Relaxed structures from a DFT study of the reaction PH2* + H* → PH* + H2(g) (elimination from an adsorbed fragment; the group's H leaves with the other site's H, and its P atom bonds to that site) at the two atoms of one dimer (Si-PH2 and Si-H) on otherwise H-covered Si(001)-2×1

They can include metastable forms and reference structures, such as a clean host or a free molecule. Learned potentials proposed many of the starting structures, and made any amorphous part.

A slab (H49PSi112), relaxed in r2SCAN+rVV10 with the first 64 atoms held:
162
Lattice="15.3748 0 0 0 15.3748 0 0 0 25" pbc="T T F"
H 1.922 0.789 6
H 5.766 0.789 6
H 9.609 0.789 6
H 13.453 0.789 6
H 1.922 3.055 6
H 5.766 3.055 6
H 9.609 3.055 6
H 13.453 3.055 6
H 1.922 4.633 6
H 5.766 4.633 6
H 9.609 4.633 6
H 13.453 4.633 6
H 1.922 6.899 6
H 5.766 6.899 6
H 9.609 6.899 6
H 13.453 6.899 6
H 1.922 8.476 6
H 5.766 8.476 6
H 9.609 8.476 6
H 13.453 8.476 6
H 1.922 10.742 6
H 5.766 10.742 6
H 9.609 10.742 6
H 13.453 10.742 6
H 1.922 12.32 6
H 5.766 12.32 6
H 9.609 12.32 6
H 13.453 12.32 6
H 1.922 14.586 6
H 5.766 14.586 6
H 9.609 14.586 6
H 13.453 14.586 6
Si 1.922 1.922 6.968
Si 5.766 1.922 6.968
Si 9.609 1.922 6.968
Si 13.453 1.922 6.968
Si 1.922 5.766 6.968
Si 5.766 5.766 6.968
Si 9.609 5.766 6.968
Si 13.453 5.766 6.968
Si 1.922 9.609 6.968
Si 5.766 9.609 6.968
Si 9.609 9.609 6.968
Si 13.453 9.609 6.968
Si 1.922 13.453 6.968
Si 5.766 13.453 6.968
Si 9.609 13.453 6.968
Si 13.453 13.453 6.968
Si 0 1.922 8.327
Si 3.844 1.922 8.327
Si 7.687 1.922 8.327
Si 11.531 1.922 8.327
Si 0 5.766 8.327
Si 3.844 5.766 8.327
Si 7.687 5.766 8.327
Si 11.531 5.766 8.327
Si 0 9.609 8.327
Si 3.844 9.609 8.327
Si 7.687 9.609 8.327
Si 11.531 9.609 8.327
Si 0 13.453 8.327
Si 3.844 13.453 8.327
Si 7.687 13.453 8.327
Si 11.531 13.453 8.327
Si 3.876 0 9.684
Si 7.654 0 9.684
Si 11.564 0 9.684
Si 15.342 0 9.684
Si 3.876 3.843 9.684
Si 7.654 3.844 9.684
Si 11.564 3.843 9.684
Si 15.342 3.844 9.684
Si 3.876 7.687 9.683
Si 7.654 7.687 9.684
Si 11.565 7.687 9.683
Si 15.342 7.687 9.684
Si 3.876 11.531 9.684
Si 7.654 11.531 9.684
Si 11.565 11.531 9.683
Si 15.342 11.531 9.684
Si 1.922 0 10.958
Si 9.609 0 10.959
Si 1.922 3.844 10.958
Si 9.609 3.844 10.957
Si 1.922 7.687 10.959
Si 9.61 7.687 10.956
Si 1.922 11.53 10.959
Si 9.61 11.531 10.957
Si 5.765 0 11.126
Si 13.452 0 11.127
Si 5.764 3.844 11.125
Si 13.453 3.843 11.125
Si 5.764 7.687 11.124
Si 13.454 7.687 11.126
Si 5.765 11.531 11.125
Si 13.453 11.531 11.125
Si 1.921 1.922 12.274
Si 9.609 1.922 12.274
Si 1.923 5.766 12.275
Si 9.612 5.766 12.273
Si 1.924 9.609 12.275
Si 9.613 9.609 12.272
Si 1.922 13.453 12.274
Si 9.609 13.452 12.274
Si 5.764 1.922 12.527
Si 13.453 1.922 12.528
Si 5.762 5.766 12.526
Si 13.455 5.764 12.527
Si 5.762 9.609 12.526
Si 13.455 9.61 12.527
Si 5.764 13.453 12.527
Si 13.453 13.452 12.528
Si 0.11 1.922 13.768
Si 3.734 1.922 13.768
Si 7.795 1.923 13.767
Si 11.421 1.922 13.768
Si 0.11 5.765 13.767
Si 3.734 5.767 13.771
Si 7.795 5.769 13.759
Si 11.424 5.765 13.767
Si 0.11 9.609 13.767
Si 3.734 9.607 13.771
Si 7.797 9.606 13.758
Si 11.424 9.609 13.768
Si 0.109 13.452 13.768
Si 3.734 13.453 13.768
Si 7.795 13.452 13.767
Si 11.421 13.452 13.769
Si 0.718 0 14.987
Si 3.126 0 14.987
Si 8.404 0 14.987
Si 10.812 0 14.987
Si 0.718 3.844 14.987
Si 3.127 3.844 14.988
Si 8.403 3.847 14.983
Si 10.812 3.845 14.987
Si 0.717 7.687 14.986
Si 3.125 7.687 14.994
Si 8.4 7.688 14.986
Si 10.81 7.687 14.983
Si 0.718 11.531 14.987
Si 3.127 11.531 14.988
Si 8.403 11.527 14.983
Si 10.812 11.529 14.987
H 0.182 -0.001 16.381
H 3.661 0 16.381
H 7.868 0 16.381
H 11.347 0 16.382
H 0.182 3.844 16.381
H 3.662 3.843 16.382
H 7.867 3.846 16.377
H 11.344 3.846 16.382
H 0.178 7.687 16.379
H 3.654 7.687 16.389
H 11.331 7.687 16.383
H 0.182 11.53 16.381
H 3.662 11.533 16.382
H 7.867 11.525 16.378
H 11.344 11.529 16.382
P 7.384 7.687 17.015
H 8.145 6.603 17.533
H 8.236 8.672 17.585

A slab (H47PSi112), relaxed in r2SCAN+rVV10 with the first 64 atoms held:
160
Lattice="15.3748 0 0 0 15.3748 0 0 0 25" pbc="T T F"
H 1.922 0.789 6
H 5.766 0.789 6
H 9.609 0.789 6
H 13.453 0.789 6
H 1.922 3.055 6
H 5.766 3.055 6
H 9.609 3.055 6
H 13.453 3.055 6
H 1.922 4.633 6
H 5.766 4.633 6
H 9.609 4.633 6
H 13.453 4.633 6
H 1.922 6.899 6
H 5.766 6.899 6
H 9.609 6.899 6
H 13.453 6.899 6
H 1.922 8.476 6
H 5.766 8.476 6
H 9.609 8.476 6
H 13.453 8.476 6
H 1.922 10.742 6
H 5.766 10.742 6
H 9.609 10.742 6
H 13.453 10.742 6
H 1.922 12.32 6
H 5.766 12.32 6
H 9.609 12.32 6
H 13.453 12.32 6
H 1.922 14.586 6
H 5.766 14.586 6
H 9.609 14.586 6
H 13.453 14.586 6
Si 1.922 1.922 6.968
Si 5.766 1.922 6.968
Si 9.609 1.922 6.968
Si 13.453 1.922 6.968
Si 1.922 5.766 6.968
Si 5.766 5.766 6.968
Si 9.609 5.766 6.968
Si 13.453 5.766 6.968
Si 1.922 9.609 6.968
Si 5.766 9.609 6.968
Si 9.609 9.609 6.968
Si 13.453 9.609 6.968
Si 1.922 13.453 6.968
Si 5.766 13.453 6.968
Si 9.609 13.453 6.968
Si 13.453 13.453 6.968
Si 0 1.922 8.327
Si 3.844 1.922 8.327
Si 7.687 1.922 8.327
Si 11.531 1.922 8.327
Si 0 5.766 8.327
Si 3.844 5.766 8.327
Si 7.687 5.766 8.327
Si 11.531 5.766 8.327
Si 0 9.609 8.327
Si 3.844 9.609 8.327
Si 7.687 9.609 8.327
Si 11.531 9.609 8.327
Si 0 13.453 8.327
Si 3.844 13.453 8.327
Si 7.687 13.453 8.327
Si 11.531 13.453 8.327
Si 3.877 0 9.684
Si 7.655 0 9.685
Si 11.563 0.001 9.684
Si 15.342 0 9.684
Si 3.876 3.844 9.682
Si 7.652 3.841 9.678
Si 11.567 3.842 9.678
Si 15.344 3.843 9.683
Si 3.879 7.687 9.688
Si 7.662 7.687 9.693
Si 11.555 7.688 9.693
Si 15.339 7.688 9.688
Si 3.877 11.531 9.683
Si 7.651 11.533 9.678
Si 11.568 11.534 9.677
Si 15.344 11.532 9.683
Si 9.61 3.835 10.938
Si 9.609 11.541 10.937
Si 1.922 0 10.958
Si 9.609 0.001 10.961
Si 1.923 3.845 10.959
Si 1.922 7.687 10.957
Si 9.609 7.685 10.989
Si 1.922 11.532 10.958
Si 5.766 0.001 11.126
Si 13.453 0.001 11.125
Si 5.766 3.841 11.121
Si 13.454 3.842 11.122
Si 5.771 7.685 11.134
Si 13.447 7.686 11.133
Si 5.765 11.533 11.123
Si 13.454 11.535 11.122
Si 1.922 1.922 12.273
Si 9.609 1.926 12.269
Si 9.608 5.736 12.277
Si 1.921 5.766 12.275
Si 1.921 9.609 12.274
Si 9.608 9.637 12.274
Si 9.61 13.45 12.268
Si 1.922 13.452 12.274
Si 5.765 1.923 12.527
Si 13.454 1.923 12.526
Si 5.764 5.756 12.531
Si 13.454 5.757 12.53
Si 5.761 9.615 12.53
Si 13.457 9.617 12.528
Si 5.764 13.452 12.526
Si 13.454 13.453 12.525
Si 0.109 1.921 13.766
Si 3.733 1.922 13.767
Si 7.798 1.921 13.765
Si 11.42 1.922 13.764
Si 7.794 5.72 13.773
Si 11.424 5.719 13.773
Si 0.11 5.764 13.77
Si 3.732 5.764 13.769
Si 0.11 9.611 13.768
Si 3.732 9.609 13.77
Si 7.795 9.66 13.768
Si 11.422 9.659 13.767
Si 0.111 13.453 13.767
Si 3.733 13.452 13.767
Si 7.798 13.457 13.763
Si 11.422 13.457 13.761
Si 8.429 7.689 14.849
Si 10.788 7.689 14.848
Si 0.718 0 14.987
Si 3.126 0 14.986
Si 8.406 0.001 14.981
Si 10.814 0.002 14.98
Si 0.718 3.842 14.989
Si 3.125 3.843 14.99
Si 8.407 3.82 15.016
Si 10.813 3.819 15.016
Si 0.716 7.687 14.988
Si 3.125 7.687 14.989
Si 0.718 11.533 14.989
Si 3.125 11.532 14.989
Si 8.407 11.559 15.011
Si 10.813 11.557 15.011
H 0.183 0.001 16.381
H 3.662 -0.001 16.38
H 11.352 0.003 16.372
H 0.182 3.842 16.383
H 3.664 3.844 16.382
H 7.863 3.811 16.406
H 11.357 3.811 16.405
H 0.183 7.688 16.382
H 3.66 7.686 16.383
H 0.181 11.534 16.382
H 3.662 11.533 16.382
H 7.864 11.559 16.402
H 11.354 11.555 16.403
H 7.869 15.373 16.374
P 9.61 7.57 16.804
H 9.609 8.98 17.014
